Relaxed structures from a DFT study of one N2 molecule in amorphous Si3N4

They can include metastable forms, forms that only their symmetry keeps from distorting, and reference structures, such as a clean host or a free molecule. Many lattices were held, and may come from another functional. Learned potentials proposed many of the starting structures, and made any amorphous part.

A cell of the film with one added N2 (66 N and 48 Si atoms), relaxed in r2SCAN+rVV10:
114
Lattice="10.575 -0.0639 0.2611 -0.0641 10.5987 0.2634 0.2628 0.2641 11.0132" pbc="T T T"
N 5.784 4.834 0.339
N 2.046 1.346 0.426
Si 6.707 3.352 0.38
Si 6.719 6.362 0.391
Si 9.26 4.983 0.468
N 1.401 6.832 0.75
N 9.033 8.35 0.685
Si 4.16 4.889 0.946
N 8.304 3.688 1.003
Si 2.803 7.726 1.183
Si 5.819 0.797 1.532
N 4.048 6.518 1.7
Si 2.896 2.004 1.826
N 6.425 2.359 1.793
N 7.318 10.517 1.844
N 10.277 10.392 1.903
N 3.536 3.646 1.983
N 9.554 5.683 2.023
N 6.879 6.541 2.102
N 4.95 8.859 2.091
N 4.158 0.774 2.225
Si 0.461 6.499 2.207
N 2.302 9.059 2.243
Si 8.816 0.064 2.513
Si 7.962 2.879 2.513
Si 5.364 7.233 2.627
Si 0.729 9.534 2.739
Si 3.729 9.744 2.932
N 1.614 2.518 3.02
Si 8.107 5.69 3.002
N 9.106 1.696 3.126
Si 2.429 4.083 3.22
N 10.581 7.925 3.206
N 1.498 5.604 3.257
Si 0.202 1.764 3.682
N 7.597 4.127 3.666
N 8.395 9.466 3.978
N 0.572 10.641 4.136
N 5.376 7.155 4.33
N 8.356 6.674 4.361
Si 9.344 8.065 4.354
N 3.755 9.317 4.565
N 3.127 4.544 4.74
Si 1.913 5.747 4.967
Si 6.795 3.87 5.204
Si 6.891 6.886 5.223
N 6.252 0.203 5.327
Si 4.082 7.775 5.329
N 5.291 2.978 5.481
Si 7.623 9.865 5.488
N 10.477 2.313 5.565
N 0.66 5.004 5.824
N 10.16 8.432 5.84
Si 4.654 9.994 5.834
N 6.454 5.391 5.925
N 2.654 7.01 5.896
N 8.984 0.147 5.953
Si 10.582 10.127 5.986
Si 3.806 3.689 6.052
N 7.768 2.884 6.248
N 7.309 8.267 6.18
N 4.021 0.703 6.286
Si 5.559 1.499 6.329
Si 9.046 1.791 6.351
Si 0.84 3.38 6.353
N 2.417 2.707 6.554
N 4.742 8.515 6.75
N 1.054 0.21 6.833
Si 2.608 1.065 7.119
Si 9.691 7.771 7.352
N 4.303 4.569 7.537
Si 5.855 5.298 7.529
Si 10.39 5.43 7.497
N 8.842 6.247 7.532
N 0.483 6.993 7.604
Si 2.115 7.31 7.602
Si 6.25 8.344 7.6
N 5.996 1.793 7.973
Si 7.38 2.814 8.004
N 8.779 1.555 8.104
N 10.533 3.803 8.132
N 7.052 4.425 8.425
N 6.269 6.777 8.372
N 2.127 8.829 8.379
N 9.628 9.131 8.411
N 6.782 9.67 8.417
Si 0.643 9.758 8.484
Si 8.3 10.225 8.627
N 3.209 0.764 8.805
Si 7.776 5.934 8.81
N 2.465 6.146 8.765
Si 3.34 4.699 8.977
N 2.289 3.32 9.214
Si 0.629 3.562 9.444
Si 5.812 1.614 9.671
Si 2.703 9.78 9.676
Si 8.908 1.653 9.859
Si 3.17 2.069 9.979
N 7.377 2.479 10.074
N 1.045 10.239 10.111
N 8.575 10.597 10.309
N 4.696 2.596 10.408
N 0.432 5.001 10.416
Si 1.891 6.001 10.439
N 8.354 6.125 10.445
N 10.434 2.108 10.453
N 3.408 5.199 10.647
N 5.938 0.241 10.842
N 3.675 8.89 10.783
Si 0.773 0.881 11.019
N 10.018 8.105 11.016
N 6.656 8.351 11.013
Si 5.223 9.233 11.347
Si 7.518 9.886 11.384

A cell of the film with one added N2 (66 N and 48 Si atoms), relaxed in r2SCAN+rVV10:
114
Lattice="10.575 -0.0639 0.2611 -0.0641 10.5987 0.2634 0.2628 0.2641 11.0132" pbc="T T T"
Si 6.698 3.371 0.347
N 5.784 4.863 0.299
Si 6.719 6.409 0.344
N 2.041 1.328 0.437
Si 9.246 5.035 0.454
N 1.362 6.858 0.723
Si 4.164 4.901 0.935
N 8.286 3.733 0.987
Si 2.774 7.729 1.178
Si 5.8 0.805 1.527
N 6.408 2.364 1.744
N 4.02 6.527 1.692
Si 2.891 2.005 1.833
N 7.306 10.528 1.827
N 10.25 10.377 1.904
N 3.541 3.649 1.969
N 9.501 5.774 1.988
N 6.827 6.589 2.05
N 4.939 8.873 2.089
N 4.153 0.779 2.226
Si 0.44 6.531 2.189
N 2.288 9.063 2.245
Si 8.8 0.08 2.507
Si 7.917 2.903 2.491
Si 5.329 7.245 2.615
Si 0.711 9.538 2.74
Si 8.016 5.734 2.937
Si 3.715 9.75 2.933
N 1.64 2.513 3.043
N 9.079 1.717 3.132
Si 2.454 4.09 3.22
N 10.567 7.934 3.211
N 1.522 5.637 3.267
N 7.398 4.167 3.58
Si 0.214 1.768 3.705
N 10.031 4.141 3.992
N 8.383 9.488 3.974
N 0.568 10.64 4.139
N 8.281 6.722 4.292
N 5.355 7.149 4.318
Si 9.315 8.078 4.335
N 3.759 9.327 4.565
N 3.175 4.535 4.733
N 9.554 4.624 4.877
Si 1.982 5.745 4.986
Si 6.759 3.867 5.183
Si 6.861 6.889 5.216
N 6.263 0.205 5.323
Si 4.088 7.787 5.327
N 5.286 2.96 5.49
Si 7.629 9.864 5.491
N 10.541 2.231 5.653
N 10.151 8.418 5.822
Si 4.673 9.99 5.83
N 6.451 5.389 5.93
N 2.677 7.025 5.903
N 8.992 0.126 5.966
N 0.86 4.973 5.983
Si 10.592 10.115 5.994
Si 3.816 3.674 6.069
N 7.776 2.869 6.226
N 7.314 8.26 6.177
N 4.044 0.677 6.31
Si 5.571 1.488 6.334
Si 9.057 1.766 6.371
Si 0.89 3.324 6.441
N 2.46 2.666 6.594
N 4.761 8.512 6.744
N 1.075 0.161 6.85
Si 2.629 1.02 7.137
Si 9.699 7.755 7.334
Si 5.867 5.293 7.54
N 8.881 6.216 7.514
N 4.315 4.561 7.554
Si 10.451 5.422 7.554
N 0.499 7.013 7.613
Si 2.137 7.305 7.607
Si 6.264 8.346 7.599
N 6.005 1.8 7.969
Si 7.398 2.812 8.001
N 8.779 1.527 8.117
N 10.517 3.776 8.175
N 7.077 4.425 8.432
N 6.294 6.778 8.37
N 2.157 8.812 8.394
N 9.633 9.097 8.412
N 6.792 9.675 8.416
Si 0.648 9.709 8.503
Si 8.321 10.193 8.638
N 3.218 0.75 8.827
Si 7.807 5.942 8.793
N 2.451 6.12 8.757
Si 3.338 4.684 8.988
N 2.277 3.312 9.237
Si 0.618 3.548 9.485
Si 5.801 1.631 9.658
Si 2.701 9.772 9.69
Si 8.913 1.624 9.871
Si 3.162 2.061 9.991
N 7.383 2.464 10.066
N 1.042 10.198 10.128
N 8.629 10.544 10.335
N 4.689 2.616 10.395
N 0.422 5.002 10.431
Si 1.879 6.005 10.434
N 8.383 6.208 10.426
N 10.429 2.087 10.478
N 3.396 5.21 10.651
N 5.913 0.254 10.829
N 3.669 8.882 10.79
Si 0.764 0.846 11.026
N 6.658 8.393 10.993
Si 7.458 9.948 11.343
Si 5.206 9.235 11.353

A cell of the film with one added N2 (66 N and 48 Si atoms), relaxed in r2SCAN+rVV10:
114
Lattice="10.6199 -0.1581 -0.1058 -0.1581 10.6905 -0.1411 -0.1058 -0.1411 10.4792" pbc="T T T"
N 7.167 5.935 -0.07
Si 0.361 1.457 0.185
N 4.098 1.637 0.239
Si 9.943 3.578 0.176
N 8.538 9.373 0.236
N 9.386 1.931 0.273
N 5.398 4.245 0.347
Si 8.838 5.753 0.321
N 3.465 9.46 0.324
N 2.198 6.569 0.389
Si 6.97 10.073 0.372
Si 4.612 8.107 0.628
N 9.867 6.982 0.815
N 7.005 0.958 1.123
Si 4.477 3.095 1.132
Si 3.362 0.336 1.156
Si 5.983 5.641 1.188
N 6.042 8.9 1.231
Si 0.93 7.303 1.345
N 8.966 4.404 1.353
Si 9.383 8.48 1.448
N 1.64 1.103 1.5
N 2.985 3.968 1.521
N 4.594 6.644 1.595
N 0.468 9.06 1.695
Si 3.049 5.739 2.003
Si 1.917 2.873 2.363
N 5.378 2.469 2.5
Si 0.575 10.597 2.491
N 9.88 0.45 2.736
Si 6.863 1.518 2.713
N 6.749 5.295 2.689
N 3.814 0.197 2.807
N 0.356 3.328 2.846
N 1.53 6.42 2.773
N 8.296 8.099 2.799
Si 8.239 4.391 2.886
Si 6.706 8.816 2.908
N 8.103 2.635 3.181
Si 9.726 1.969 3.374
Si 4.296 1.716 3.536
N 6.632 10.531 3.454
N 3.988 5.326 3.732
N 2.921 2.651 3.763
Si 5.616 5.839 3.864
Si 2.982 9.895 3.928
N 9.398 5.336 3.957
N 5.785 7.705 4.045
N 1.363 10.439 4.032
Si 9.09 7.176 4.145
N 2.868 8.188 4.123
Si 0.14 4.285 4.345
Si 1.442 7.284 4.32
N -0.051 8.205 4.426
Si 3.247 4.095 4.68
N 5.215 1.542 4.935
N 10.093 2.697 4.976
Si 4.319 8.169 5.012
Si 5.914 0.013 5.06
N 1.665 4.595 5.141
N 4.309 9.848 5.053
Si 0.192 9.784 5.153
N 6.381 5.563 5.366
N 8.181 7.627 5.545
N 9.728 0.076 5.554
N 2.146 1.513 5.728
Si 6.519 7.198 5.886
N 1.404 6.931 6.069
N 4.08 3.691 6.157
N 3.019 1.051 6.251
Si 10.157 1.657 6.273
Si 5.184 2.365 6.394
N 4.829 7.477 6.438
N 6.64 10.455 6.373
N 6.736 2.971 6.452
Si 8.493 -0.086 6.717
Si 6.719 4.648 6.696
Si 1.655 5.391 6.677
N 0.812 9.589 6.793
Si 8.537 7.734 7.242
N 8.347 4.551 7.323
Si 0.894 7.971 7.349
N 8.812 1.492 7.378
N 0.768 1.759 7.588
Si 7.908 2.862 7.661
N 0.562 4.487 7.658
N 9.983 6.926 7.741
N 6.928 7.303 7.667
N 8.782 9.349 7.664
Si 3.953 4.323 7.773
N 5.06 1.444 7.933
N 2.903 5.628 7.882
Si 9.775 5.201 8.014
Si 6.004 0.014 8.052
N 5.589 4.742 8.095
Si 5.304 7.755 8.08
Si 1.081 0.16 8.153
N 4.865 9.42 8.422
Si 1.27 3.141 8.528
N 3.017 3.089 8.592
N 2.066 8.103 8.606
N 2.655 0.198 8.831
Si 3.694 1.579 9.005
Si 3.193 9.358 9.055
Si 8.905 9.919 9.229
N 7.329 0.066 9.342
N 7.289 2.921 9.305
Si 2.779 6.663 9.288
N 4.438 7.194 9.501
N 0.043 0 9.568
Si 6.379 4.375 9.56
N 9.616 4.773 9.62
N 0.749 2.907 10.151
Si 7.668 1.592 10.296

A cell of the film with one added N2 (66 N and 48 Si atoms), relaxed in r2SCAN+rVV10:
114
Lattice="10.6199 -0.1581 -0.1058 -0.1581 10.6905 -0.1411 -0.1058 -0.1411 10.4792" pbc="T T T"
N 7.16 5.714 0.037
Si 0.384 1.467 0.149
Si 9.969 3.588 0.151
N 4.08 1.601 0.255
N 9.408 1.938 0.303
N 5.314 4.183 0.333
N 3.495 9.447 0.317
Si 8.874 5.759 0.359
N 2.193 6.564 0.403
N 8.708 9.674 0.388
Si 7.016 10.103 0.403
Si 4.639 8.094 0.629
N 9.86 7.047 0.871
N 6.965 0.996 1.132
Si 3.366 0.304 1.179
Si 4.422 3.05 1.157
Si 5.927 5.547 1.212
N 6.061 8.923 1.267
N 9.04 4.41 1.374
Si 0.946 7.326 1.371
N 1.634 1.113 1.506
Si 9.444 8.59 1.508
N 2.942 3.931 1.557
N 4.588 6.617 1.598
N 0.544 9.09 1.751
Si 3.025 5.715 2.018
Si 1.892 2.845 2.41
N 5.318 2.463 2.548
Si 0.769 -0.049 2.685
Si 6.821 1.533 2.727
N 6.727 5.243 2.692
N 3.796 0.182 2.834
N 9.895 0.437 2.8
N 0.335 3.321 2.842
N 1.523 6.413 2.786
N 8.307 8.142 2.794
Si 8.245 4.385 2.88
Si 6.711 8.838 2.93
N 8.082 2.637 3.173
Si 9.707 1.972 3.369
N 6.762 -0.14 3.625
Si 4.237 1.702 3.589
N 3.956 5.28 3.728
N 2.839 2.591 3.848
N 9.395 5.347 3.946
Si 5.582 5.778 3.853
N 5.771 7.699 4.042
Si 2.967 9.94 3.999
Si 9.111 7.19 4.104
N 2.852 8.227 4.086
N 1.379 10.547 4.125
Si 0.126 4.294 4.333
Si 1.449 7.299 4.318
N -0.033 8.226 4.412
Si 3.203 4.056 4.706
N 5.132 1.518 4.992
N 10.074 2.708 4.96
Si 4.28 8.164 5.002
Si 5.893 0.019 5.1
N 1.64 4.61 5.133
N 4.288 9.845 5.129
Si 0.198 9.801 5.159
N 6.37 5.516 5.332
N 8.175 7.635 5.463
N 9.725 0.069 5.565
Si 6.49 7.177 5.759
N 1.439 6.944 6.059
Si 10.214 1.649 6.226
N 4.035 3.669 6.185
Si 5.164 2.368 6.421
N 4.74 7.388 6.383
N 6.82 -0.19 6.534
N 6.728 2.964 6.468
Si 8.516 -0.061 6.746
Si 6.718 4.656 6.704
Si 1.65 5.399 6.666
N 0.833 9.575 6.774
Si 8.528 7.743 7.142
N 8.344 4.555 7.329
Si 0.905 7.967 7.34
N 8.909 1.524 7.397
N 0.984 1.747 7.354
N 6.873 7.27 7.456
N 0.552 4.476 7.628
Si 7.933 2.861 7.651
N 9.979 6.925 7.662
N 8.762 9.34 7.685
Si 3.943 4.323 7.793
N 5.025 1.418 7.923
N 2.883 5.62 7.898
Si 9.778 5.21 8.001
Si 5.255 7.72 7.99
Si 6.003 0.004 8.062
Si 1.161 0.18 8.058
N 5.585 4.726 8.109
Si 1.305 3.121 8.442
N 4.858 9.39 8.358
N 3.039 3.095 8.632
N 2.064 8.095 8.615
N 2.691 0.182 8.799
Si 3.692 1.571 9.019
Si 3.21 9.345 9.043
Si 8.953 9.995 9.234
N 7.301 2.891 9.296
Si 2.777 6.656 9.302
N 7.342 0.084 9.362
N 0.09 0.07 9.468
N 4.458 7.178 9.489
Si 6.341 4.285 9.577
N 9.644 4.82 9.627
N 7.924 7.275 9.561
N 7.189 8.114 9.673
N 0.728 2.887 10.041
Si 7.687 1.598 10.323

A cell of the film with one added N2 (66 N and 48 Si atoms), relaxed in r2SCAN+rVV10:
114
Lattice="10.3632 -0.0408 -0.1365 -0.0434 10.8633 -0.0032 -0.1375 -0.0039 10.6154" pbc="T T T"
Si 5.658 2.16 0.235
N 7.401 10.527 0.197
N 10.051 4.334 0.389
N 7.257 5.495 0.386
N 4.6 6.353 0.419
N 2.216 7.419 0.354
Si 1.377 8.934 0.375
N 4.678 3.568 0.545
Si 2.921 3.814 0.478
N 1.817 2.388 0.62
N 2.546 10.168 0.777
Si 9.024 7.859 0.9
N 9.148 1.776 0.982
Si 5.605 5.081 0.952
N 10.272 9.02 1.108
Si 0.203 2.857 1.191
Si 8.746 5.053 1.266
Si 2.27 0.88 1.427
Si 3.211 6.581 1.462
N 6.329 1.733 1.841
N 2.503 5.004 1.758
N 7.552 8.192 1.786
Si 7.256 9.892 1.811
N 9.534 6.523 1.927
Si 7.952 2.21 2.238
N 8.088 3.913 2.349
N 0.959 0.481 2.427
N 3.601 1.386 2.363
N 5.617 10.104 2.554
N 5.556 5.206 2.708
Si 0.003 9.919 2.713
Si 5.211 0.894 2.81
N 0.616 3.128 2.914
N 3.728 7.371 2.899
N 8.64 10.246 2.884
Si 1.691 4.504 3.206
Si 6.996 4.603 3.423
Si 7.51 7.578 3.424
Si 4.692 8.856 3.365
Si -0.069 7.097 3.554
N 0.868 8.62 3.647
Si 0.791 1.605 3.698
Si 4.918 6.422 3.769
N 8.129 1.722 3.925
Si 3.422 2.163 3.92
N 7.668 5.992 4.036
N 5.913 7.839 3.994
N 3.037 3.858 4.104
N 0.875 5.747 4.138
Si 8.705 0.21 4.368
N 4.927 1.497 4.381
N 8.985 7.854 4.507
N 3.584 9.48 4.517
N 6.659 3.643 4.728
N -0.018 0.507 4.753
N 2.115 1.59 4.832
Si 2.04 8.694 4.899
Si 7.754 2.53 5.392
N 4.527 5.787 5.519
Si 8.161 6.423 5.642
Si 3.395 4.314 5.695
Si 1.261 0.57 5.877
Si 0.998 5.848 5.915
N 2.143 7.251 5.913
N 8.187 10.399 5.864
Si 5.201 1.748 6.027
Si 5.869 4.553 5.956
Si 8.839 8.824 6.039
N 9.693 5.747 6.238
Si 3.816 9.918 6.208
N 4.654 3.374 6.316
N 1.97 9.879 6.263
N 6.806 1.589 6.489
N 9.043 2.966 6.472
N 7.563 7.824 6.536
N 7.232 5.255 6.589
N 2.05 4.659 6.704
N 4.325 0.558 6.849
Si 3.627 7.114 6.808
N 4.67 8.505 6.8
Si 8.719 4.571 7.109
N 10.062 8.759 7.19
Si 7.603 0.307 7.336
N 0.64 0.811 7.42
Si 6.286 8.336 7.517
Si 9.867 1.997 7.734
Si 1.07 9.989 7.978
N 6.616 9.959 8.138
Si 1.993 3.718 8.283
Si 3.612 1.023 8.363
N 3.055 2.514 8.407
N 5.919 3.932 8.401
N 3.389 6.954 8.51
N 8.719 0.97 8.562
N 0.297 3.409 8.585
N 8.536 5.01 8.746
Si 10.014 7.838 8.681
N 2.674 10.461 8.674
N 6.182 7.106 8.775
N 5.173 4.608 8.889
N 0.488 6.343 8.909
Si 10.129 4.767 9.352
N 0.707 9.085 9.411
Si 7.541 6.244 9.467
Si 2.073 6.404 9.503
Si 4.709 7.321 9.64
N 2.265 4.712 9.71
Si 5.978 10.213 9.724
N 8.701 7.516 9.84
N 4.698 0.675 9.936
N 6.843 2.33 9.915
N 4.776 9.001 10.067
Si 3.506 10.144 10.105
Si 8.053 1.24 10.188

A cell of the film with one added N2 (66 N and 48 Si atoms), relaxed in r2SCAN+rVV10:
114
Lattice="10.3632 -0.0408 -0.1365 -0.0434 10.8633 -0.0032 -0.1375 -0.0039 10.6154" pbc="T T T"
Si 5.646 2.21 0.164
N 7.383 10.577 0.183
N 10.07 4.372 0.42
N 7.263 5.487 0.388
N 4.615 6.348 0.414
N 2.234 7.367 0.366
Si 1.425 8.875 0.365
N 4.682 3.617 0.472
Si 2.927 3.838 0.505
N 1.845 2.451 0.729
N 2.578 10.144 0.784
Si 5.619 5.082 0.946
Si 9.03 7.853 0.892
N 9.091 1.878 0.978
Si 0.198 2.904 1.242
N -0.048 9.023 1.231
Si 8.744 5.068 1.285
Si 2.296 0.881 1.437
Si 3.24 6.571 1.48
N 6.308 1.795 1.8
N 2.534 5.008 1.803
N 7.557 8.208 1.774
Si 7.265 9.912 1.789
N 9.509 6.532 1.959
Si 7.92 2.258 2.235
N 0.962 0.487 2.412
N 3.614 1.39 2.376
N 8.091 3.953 2.394
N 5.642 10.146 2.563
N 5.553 5.221 2.706
Si 0.021 9.912 2.695
Si 5.233 0.942 2.809
N 8.659 10.255 2.848
N 3.748 7.394 2.899
N 0.601 3.147 2.963
Si 1.705 4.508 3.244
Si 7.524 7.595 3.428
Si 4.71 8.889 3.36
Si 6.978 4.627 3.451
Si -0.066 7.104 3.57
N 0.883 8.619 3.64
Si 0.786 1.603 3.695
Si 4.936 6.447 3.776
N 8.082 1.717 3.906
Si 3.414 2.16 3.931
N 5.925 7.871 3.991
N 7.624 6.015 4.086
N 3.046 3.852 4.155
N 0.874 5.752 4.157
Si 8.688 0.209 4.339
N 4.929 1.546 4.391
N 8.997 7.863 4.505
N 3.596 9.489 4.518
N -0.038 0.512 4.735
N 2.109 1.567 4.826
N 6.635 3.668 4.755
Si 2.059 8.681 4.886
Si 7.734 2.534 5.374
N 4.534 5.799 5.538
Si 3.407 4.317 5.746
Si 8.143 6.409 5.683
N 8.164 10.387 5.832
Si 1.242 0.549 5.861
Si 0.992 5.844 5.934
N 2.145 7.245 5.921
Si 5.19 1.783 6.046
Si 5.867 4.57 6.006
Si 8.829 8.821 6.031
N 1.966 9.862 6.246
Si 3.818 9.918 6.213
N 9.68 5.74 6.252
N 9.05 2.968 6.423
N 4.676 3.413 6.449
N 6.792 1.593 6.461
N 7.557 7.817 6.542
N 2.04 4.653 6.728
N 7.221 5.238 6.664
N 4.317 0.57 6.836
Si 3.633 7.1 6.808
N 4.664 8.498 6.806
Si 8.726 4.545 7.127
N 10.044 8.746 7.194
Si 7.565 0.304 7.295
N 0.607 0.764 7.393
Si 6.277 8.317 7.521
Si 9.841 1.981 7.679
Si 1.099 9.915 7.936
N 6.608 9.945 8.124
Si 1.974 3.695 8.303
Si 3.61 1.006 8.359
N 3.015 2.478 8.434
N 8.623 1.033 8.479
N 3.409 6.902 8.509
N 0.276 3.371 8.584
N 2.704 10.411 8.639
Si 10.032 7.781 8.664
N 8.545 4.97 8.765
N 6.174 7.051 8.763
N 0.492 6.29 8.89
Si 10.139 4.735 9.366
N 0.83 8.935 9.358
Si 7.544 6.205 9.459
Si 2.073 6.384 9.498
Si 4.716 7.306 9.636
N 2.235 4.693 9.728
Si 5.978 10.221 9.709
N 6.8 2.4 9.811
N 8.711 7.491 9.831
N 4.692 0.673 9.914
N 0.694 0.705 9.974
Si 8.001 1.314 10.147
N 4.795 8.989 10.056
Si 3.519 10.126 10.094
N 10.099 0.193 10.175

A cell of the film with one added N2 (66 N and 48 Si atoms), relaxed in r2SCAN+rVV10:
114
Lattice="10.8971 -0.1097 -0.2311 -0.1104 10.5934 0.0363 -0.2316 0.0362 10.5687" pbc="T T T"
N 1.316 4.829 0.206
Si 5.341 6.65 0.224
N 8.537 1.522 0.437
Si 9.513 2.943 0.521
N 3.135 2.535 0.566
N 7.107 6.597 0.588
N 4.668 8.198 0.625
N 8.181 4.249 0.938
Si 7.915 8.228 1.144
N 0.256 8.178 1.178
Si 6.643 3.055 1.347
Si 1.562 9.356 1.398
N -0.019 2.854 1.777
N 4.706 6.098 1.776
Si 8.094 0.602 1.931
Si 0.982 4.371 1.864
Si 8.026 5.728 1.968
N 7.268 9.551 2.021
Si 3.536 2.972 2.13
N 8.916 7.177 2.112
N 5.219 3.558 2.244
N 1.27 0.176 2.262
Si 10.62 7.141 2.347
Si 4.198 7.752 2.253
N 6.898 1.746 2.377
N 2.666 8.542 2.48
N 2.485 4.24 2.715
N 0.015 5.495 2.73
Si 0.115 1.43 2.822
Si 5.495 5.103 2.924
N 9.482 0.495 3.027
N 3.777 1.495 3.006
N 7.168 5.256 3.31
Si 5.467 1.628 3.389
Si 2.386 0.581 3.534
N 5.329 8.027 3.589
Si 6.507 9.3 3.622
N 9.566 3.259 3.986
N 5.891 0.125 4.072
N 1.223 1.808 4.064
Si 10.41 4.674 4.07
N 0.293 7.947 4.053
Si 2.02 8.278 4.085
Si 2.953 5.107 4.234
N 2.986 6.838 4.397
N 4.815 5.253 4.478
Si 9.018 10.499 4.711
N 9.485 5.942 4.785
N 7.825 9.193 4.785
N 2.192 9.904 4.83
N 5.702 2.458 4.896
Si 7.782 5.523 4.984
Si 4.94 7.004 5.016
N 3.213 3.666 5.173
Si 1.742 2.881 5.288
Si 10.456 7.268 5.339
Si 8.905 2.894 5.438
N 0.909 4.476 5.359
Si 6.291 0.954 5.515
N 8.133 1.228 5.525
Si 4.84 3.735 5.558
N 6.741 6.763 5.567
N 10.425 10.19 5.782
N 7.789 4.1 5.989
Si 1.354 0.083 6.075
Si 7.64 8.077 6.172
N 1.959 1.675 6.431
N 1.025 7.091 6.495
N 9.315 7.894 6.487
N 4.314 7.575 6.551
Si 1.165 5.383 6.849
N 5.755 0.304 6.853
N 9.862 2.344 6.875
N 5.285 4.15 7.152
Si 2.678 7.212 7.184
Si 8.534 1.307 7.267
N 2.807 5.501 7.307
Si 9.886 9.308 7.256
Si 6.997 3.955 7.546
N 6.898 8.365 7.753
N 1.558 10.358 7.816
N 8.682 10.344 7.913
Si 5.261 7.882 7.971
Si 2.297 1.385 8.081
N 0.108 4.903 8.081
N 7.477 2.327 8.167
Si 4.218 5.067 8.193
Si 5.14 0.172 8.333
Si -0.215 3.205 8.368
N 7.28 5.113 8.644
N 4.498 9.213 8.708
N 3.902 1.34 8.784
N 2.392 7.805 8.778
N 1.353 2.622 8.873
N -0.277 8.75 8.93
Si 7.517 9.525 8.899
Si 1.349 9.13 8.958
N 4.893 6.488 9.052
N 3.661 4.104 9.444
N 6.526 0.095 9.471
N 10.468 0.915 9.513
Si 10.615 5.073 9.498
N 9.771 3.545 9.575
Si 7.1 1.652 9.701
Si 4.219 2.563 9.945
Si 3.449 8.703 9.905
Si 2.115 3.677 10.047
Si 7.915 5.569 10.002
N 9.516 6.268 10.003
Si 9.903 7.964 10.096
N 8.376 8.792 10.248
N 5.852 2.61 10.392
N 2.088 9.631 10.448
N -0.217 0.273 10.535

A cell of the film with one added N2 (66 N and 48 Si atoms), relaxed in r2SCAN+rVV10:
114
Lattice="10.8971 -0.1097 -0.2311 -0.1104 10.5934 0.0363 -0.2316 0.0362 10.5687" pbc="T T T"
N 1.314 4.807 0.209
Si 5.327 6.572 0.225
N 8.601 1.466 0.388
Si 9.543 2.906 0.497
N 4.778 0.355 0.642
N 3.172 2.545 0.594
N 7.101 6.575 0.588
N 4.574 8.056 0.606
N 8.195 4.237 0.931
Si 7.904 8.213 1.144
N 0.224 8.213 1.182
Si 6.661 3.072 1.336
Si 1.557 9.352 1.387
N 4.711 10.325 1.598
N -0.01 2.859 1.775
N 4.727 6.03 1.803
Si 8.122 0.594 1.911
Si 0.979 4.381 1.871
Si 8.027 5.711 1.967
N 7.288 9.546 2.022
N 8.907 7.167 2.11
N 1.275 0.198 2.214
Si 3.53 2.99 2.166
N 5.24 3.514 2.3
Si 10.607 7.158 2.349
Si 4.164 7.682 2.267
N 6.94 1.759 2.352
N 2.635 8.506 2.468
N 2.476 4.257 2.732
N 0.01 5.513 2.725
Si 0.114 1.429 2.804
N 9.492 0.495 3.024
Si 5.513 5.073 2.969
N 3.763 1.562 3.102
N 7.185 5.244 3.325
Si 5.497 1.699 3.395
Si 2.379 0.603 3.527
N 5.32 8.029 3.581
Si 6.494 9.316 3.617
N 9.58 3.276 3.995
N 5.915 0.167 4.053
N 1.204 1.806 4.062
Si 10.413 4.697 4.065
N 0.28 7.962 4.056
Si 2.009 8.284 4.08
Si 2.929 5.107 4.269
N 2.992 6.849 4.392
N 4.814 5.256 4.507
Si 9.012 10.509 4.709
N 9.491 5.957 4.799
N 7.817 9.203 4.785
N 2.178 9.918 4.808
N 5.739 2.483 4.92
Si 7.792 5.534 4.995
Si 4.95 7.014 5.022
N 3.218 3.653 5.185
Si 1.739 2.883 5.279
N 0.943 4.51 5.321
Si 10.451 7.29 5.348
Si 8.907 2.905 5.437
Si 6.293 0.958 5.519
N 8.136 1.235 5.529
Si 4.842 3.737 5.576
N 6.749 6.775 5.572
N 10.416 10.206 5.781
N 7.801 4.114 5.994
Si 1.343 0.097 6.059
Si 7.643 8.094 6.178
N 1.907 1.698 6.448
N 1.02 7.097 6.49
N 9.32 7.925 6.503
N 4.323 7.596 6.555
N 5.729 0.27 6.83
Si 1.174 5.391 6.836
N 9.87 2.351 6.869
N 5.289 4.15 7.165
Si 2.683 7.223 7.162
Si 8.543 1.325 7.268
N 2.819 5.514 7.267
Si 9.887 9.349 7.272
Si 7.002 3.971 7.544
N 6.906 8.383 7.759
N 1.582 10.335 7.78
Si 5.274 7.872 7.984
N 8.708 10.391 7.96
Si 2.274 1.366 8.086
N 7.474 2.342 8.146
N 0.157 4.868 8.082
Si 4.198 5.05 8.183
Si 5.123 0.161 8.319
Si -0.207 3.18 8.373
N 7.306 5.136 8.627
N 3.895 1.356 8.736
N 10.606 8.717 8.733
N 4.51 9.195 8.749
N 2.359 7.797 8.753
Si 1.338 9.149 8.95
Si 7.525 9.546 8.906
N 1.275 2.494 8.971
N 4.888 6.452 9.043
N 6.525 0.12 9.445
N 3.598 4.062 9.395
Si 10.625 5.062 9.491
N 9.768 3.534 9.558
Si 7.118 1.669 9.68
Si 4.226 2.551 9.932
Si 3.414 8.637 9.885
Si 7.931 5.568 9.997
N 9.536 6.274 9.985
Si 2.084 3.616 10.066
Si 9.891 7.984 10.096
N 8.357 8.785 10.25
N 5.878 2.666 10.364
N 2.078 9.615 10.435
